Relaxed point defects in ZrHfNi2 (Amm2)

Each is one defect in a periodic cell, named by the atoms that it adds and removes. Nearby atoms may have rearranged, and its site needn't be the most stable one. Unless it was free, the lattice is the bulk crystal's, which may come from another functional.

One Hf vacancy (Hf11Ni24Zr12), relaxed in r2SCAN:
47
Lattice="0 -9.7188 0 0 0 -9.9284 8.0864 4.8594 4.9642" pbc="T T T"
Zr 0.052 -6.505 -8.576
Zr 0.052 -3.214 -8.576
Hf 2.021 -8.133 -6.364
Hf 2.021 -1.587 -6.364
Hf 2.021 -4.86 -6.345
Ni 0.015 -6.571 -5.814
Ni 4.028 -6.571 -5.814
Ni 0.015 -3.148 -5.814
Ni 4.028 -3.148 -5.814
Ni 4.069 0 -5.756
Ni 6.033 -3.153 -4.154
Ni 6.033 3.152 -4.154
Ni 2.021 -6.448 -4.15
Ni 2.021 -3.271 -4.15
Ni 6.094 0 -4.141
Zr 0.104 -8.142 -3.559
Zr 4.065 -4.86 -3.608
Zr 0.104 -1.578 -3.559
Zr 3.938 -1.578 -3.559
Zr 3.938 1.577 -3.559
Zr 7.958 -4.86 -3.524
Hf 2.021 -6.562 -1.386
Hf 2.021 -3.157 -1.386
Hf 5.974 -3.213 -1.376
Ni 2.021 0 -1.408
Hf 6.158 0 -1.399
Hf 5.974 3.213 -1.376
Ni 0.026 -8.305 -0.832
Ni 0.048 -4.86 -0.848
Ni 3.994 -4.86 -0.848
Ni 8.06 -4.86 -0.792
Ni 0.026 -1.414 -0.832
Ni 4.017 -1.414 -0.832
Ni 4.017 1.413 -0.832
Ni 2.021 -8.295 0.798
Ni 2.021 -4.86 0.792
Ni 6.035 -4.86 0.824
Ni 6.096 -1.707 0.81
Ni 2.021 -1.425 0.798
Ni 6.096 1.706 0.81
Zr 3.991 -6.505 1.353
Zr 3.991 -3.214 1.353
Zr 4.17 0 1.44
Zr 8.064 0 1.356
Hf 5.971 -4.86 3.565
Hf 6.155 -1.647 3.588
Hf 6.155 1.646 3.588

One Zr vacancy (Hf12Ni24Zr11), relaxed in r2SCAN:
47
Lattice="0 -9.7188 0 0 0 -9.9284 8.0864 4.8594 4.9642" pbc="T T T"
Zr 0 -6.571 -8.532
Zr 0 -3.152 -8.532
Ni 0 -0.002 -8.452
Hf 1.916 -8.137 -6.36
Hf 1.916 -1.585 -6.36
Hf 2.047 -4.861 -6.312
Ni 4.014 -6.575 -5.786
Ni 0 -6.441 -5.792
Ni 0 -3.281 -5.792
Ni 4.014 -3.147 -5.786
Ni 4.072 -0.002 -5.804
Ni 2.047 -0.002 -4.19
Ni 2.006 -6.568 -4.128
Ni 6.101 -3.464 -4.139
Ni 2.006 -3.154 -4.128
Ni 6.111 -0.002 -4.134
Ni 6.101 3.461 -4.139
Zr 0 -8.138 -3.56
Zr 0 -4.861 -3.571
Zr 3.945 -4.861 -3.554
Zr 0 -1.584 -3.56
Zr 4.135 -1.648 -3.582
Zr 4.135 1.645 -3.582
Hf 6.17 -3.277 -1.396
Hf 2.162 -0.002 -1.432
Hf 6.17 3.274 -1.396
Hf 1.962 -6.51 -1.342
Hf 1.962 -3.212 -1.342
Hf 6.039 -0.002 -1.347
Ni 0 -8.328 -0.804
Ni 0 -4.861 -0.802
Ni 4.013 -4.861 -0.839
Ni 4.072 -1.716 -0.822
Ni 0 -1.394 -0.804
Ni 4.072 1.712 -0.822
Ni 1.985 -8.323 0.825
Ni 1.975 -4.861 0.831
Ni 6.039 -4.861 0.774
Ni 6.08 -1.709 0.836
Ni 1.985 -1.399 0.825
Ni 6.08 1.705 0.836
Zr 3.951 -6.507 1.383
Zr 3.951 -3.215 1.383
Zr 4.14 -0.002 1.41
Hf 5.924 -4.861 3.532
Hf 6.123 -1.651 3.623
Hf 6.123 1.647 3.623

One Ni vacancy (Hf12Ni23Zr12), relaxed in r2SCAN:
47
Lattice="0 -9.7188 0 0 0 -9.9284 8.0864 4.8594 4.9642" pbc="T T T"
Zr 0.009 -6.479 -8.549
Zr 0.009 -3.24 -8.549
Hf 2.022 -4.859 -6.353
Hf 2.022 -8.104 -6.322
Hf 2.022 -1.614 -6.322
Ni 4.047 -6.486 -5.808
Ni 4.047 -3.232 -5.808
Ni 4.049 0 -5.775
Ni 2.022 -6.429 -4.153
Ni 2.022 -3.29 -4.153
Ni 6.056 -3.208 -4.146
Ni 6.057 0 -4.148
Ni 6.056 3.208 -4.146
Zr 0.031 -8.089 -3.607
Zr 4.077 -4.859 -3.594
Zr 8.065 -4.859 -3.556
Zr 0.031 -1.629 -3.607
Zr 4.012 -1.629 -3.607
Zr 4.012 1.629 -3.607
Hf 2.022 -6.482 -1.39
Hf 2.022 -3.237 -1.39
Hf 6.037 -3.226 -1.38
Hf 6.059 0 -1.395
Hf 6.037 3.226 -1.38
Hf 2.022 0 -1.28
Ni 0.005 -8.124 -0.837
Ni 0.002 -4.859 -0.833
Ni 4.041 -4.859 -0.833
Ni 8.081 -4.859 -0.811
Ni 0.005 -1.595 -0.837
Ni 4.038 -1.595 -0.837
Ni 8.083 -1.627 -0.844
Ni 4.038 1.595 -0.837
Ni 8.083 1.627 -0.844
Ni 2.022 -8.128 0.844
Ni 2.022 -4.859 0.81
Ni 6.073 -4.859 0.816
Ni 6.074 -1.652 0.819
Ni 2.022 -1.591 0.844
Ni 6.074 1.652 0.819
Zr 4.035 -6.479 1.38
Zr 4.035 -3.24 1.38
Zr 4.064 0 1.408
Zr 8.053 0 1.37
Hf 6.071 -4.859 3.57
Hf 6.093 -1.634 3.585
Hf 6.093 1.634 3.585
